Relaxed structures from a DFT study of the reaction SiCl2(g) + Cl* → SiCl3* (insertion in a surface bond) at a surface Ge atom next to Ge on Cl-covered Si(001)-2×1

They can include metastable forms and reference structures, such as a clean host or a free molecule. Learned potentials proposed many of the starting structures, and made any amorphous part.

A slab (Cl18Ge2H32Si111), relaxed in r2SCAN+rVV10 with the first 64 atoms held:
163
Lattice="15.3748 0 0 0 15.3748 0 0 0 27.5" pbc="T T F"
H 1.922 0.789 6
H 5.766 0.789 6
H 9.609 0.789 6
H 13.453 0.789 6
H 1.922 3.055 6
H 5.766 3.055 6
H 9.609 3.055 6
H 13.453 3.055 6
H 1.922 4.633 6
H 5.766 4.633 6
H 9.609 4.633 6
H 13.453 4.633 6
H 1.922 6.899 6
H 5.766 6.899 6
H 9.609 6.899 6
H 13.453 6.899 6
H 1.922 8.476 6
H 5.766 8.476 6
H 9.609 8.476 6
H 13.453 8.476 6
H 1.922 10.742 6
H 5.766 10.742 6
H 9.609 10.742 6
H 13.453 10.742 6
H 1.922 12.32 6
H 5.766 12.32 6
H 9.609 12.32 6
H 13.453 12.32 6
H 1.922 14.586 6
H 5.766 14.586 6
H 9.609 14.586 6
H 13.453 14.586 6
Si 1.922 1.922 6.968
Si 5.766 1.922 6.968
Si 9.609 1.922 6.968
Si 13.453 1.922 6.968
Si 1.922 5.766 6.968
Si 5.766 5.766 6.968
Si 9.609 5.766 6.968
Si 13.453 5.766 6.968
Si 1.922 9.609 6.968
Si 5.766 9.609 6.968
Si 9.609 9.609 6.968
Si 13.453 9.609 6.968
Si 1.922 13.453 6.968
Si 5.766 13.453 6.968
Si 9.609 13.453 6.968
Si 13.453 13.453 6.968
Si 0 1.922 8.327
Si 3.844 1.922 8.327
Si 7.687 1.922 8.327
Si 11.531 1.922 8.327
Si 0 5.766 8.327
Si 3.844 5.766 8.327
Si 7.687 5.766 8.327
Si 11.531 5.766 8.327
Si 0 9.609 8.327
Si 3.844 9.609 8.327
Si 7.687 9.609 8.327
Si 11.531 9.609 8.327
Si 0 13.453 8.327
Si 3.844 13.453 8.327
Si 7.687 13.453 8.327
Si 11.531 13.453 8.327
Si 3.873 0 9.684
Si 7.656 0 9.684
Si 11.563 0 9.684
Si 15.345 0 9.685
Si 3.871 3.842 9.682
Si 7.657 3.843 9.684
Si 11.563 3.843 9.683
Si 15.346 3.843 9.683
Si 3.874 7.687 9.685
Si 7.659 7.687 9.688
Si 11.56 7.687 9.687
Si 15.343 7.687 9.686
Si 3.872 11.532 9.682
Si 7.656 11.532 9.684
Si 11.563 11.532 9.683
Si 15.347 11.532 9.682
Si 1.922 0 10.965
Si 9.61 0 10.963
Si 1.922 3.843 10.965
Si 9.61 3.842 10.964
Si 1.922 7.687 10.966
Si 9.61 7.687 10.975
Si 1.922 11.531 10.966
Si 9.61 11.535 10.962
Si 5.764 -0.001 11.118
Si 13.454 0.001 11.119
Si 5.762 3.838 11.114
Si 13.456 3.839 11.116
Si 5.767 7.687 11.121
Si 13.45 7.687 11.123
Si 5.762 11.536 11.114
Si 13.456 11.536 11.115
Si 1.922 1.922 12.288
Si 9.61 1.92 12.286
Si 1.922 5.765 12.288
Si 9.612 5.759 12.294
Si 1.922 9.609 12.288
Si 9.612 9.618 12.29
Si 1.922 13.453 12.288
Si 9.609 13.454 12.288
Si 5.762 1.92 12.516
Si 13.454 1.921 12.518
Si 5.754 5.758 12.51
Si 13.46 5.757 12.514
Si 5.754 9.617 12.51
Si 13.461 9.617 12.512
Si 5.763 13.454 12.517
Si 13.455 13.454 12.517
Si 0.094 1.922 13.77
Si 3.75 1.922 13.771
Si 7.779 1.911 13.762
Si 11.438 1.915 13.768
Si 7.765 5.714 13.754
Si 11.451 5.718 13.768
Si 0.095 5.763 13.77
Si 3.747 5.764 13.772
Si 0.095 9.61 13.77
Si 3.748 9.61 13.773
Si 7.767 9.659 13.753
Si 11.451 9.657 13.761
Si 0.094 13.453 13.77
Si 3.75 13.453 13.77
Si 7.779 13.459 13.767
Si 11.439 13.461 13.767
Si 0.712 0 14.983
Si 3.132 0 14.984
Si 8.399 -0.001 14.982
Si 10.818 0 14.983
Si 0.712 3.842 14.986
Si 3.132 3.843 14.989
Si 8.394 3.818 14.99
Si 10.814 3.82 14.999
Si 0.711 7.687 14.983
Si 3.13 7.686 14.987
Ge 8.366 7.687 14.966
Ge 10.868 7.69 14.998
Si 0.712 11.532 14.985
Si 3.132 11.532 14.986
Si 8.4 11.552 14.995
Si 10.819 11.554 14.995
Cl 0.007 0 16.916
Cl 3.836 0.002 16.917
Cl 7.693 0.001 16.914
Cl 11.523 0 16.915
Cl 0.003 3.843 16.917
Cl 3.837 3.849 16.92
Cl 7.658 3.83 16.909
Cl 11.515 3.833 16.93
Cl 0.012 7.687 16.915
Cl 3.816 7.682 16.923
Cl 0.005 11.53 16.917
Cl 3.838 11.531 16.918
Cl 7.697 11.533 16.925
Cl 11.522 11.541 16.925
Cl 7.535 7.724 16.984
Cl 11.597 7.716 17.03
Si 8.944 6.382 19.27
Cl 7.02 5.906 19.967
Cl 9.233 8.257 20.153
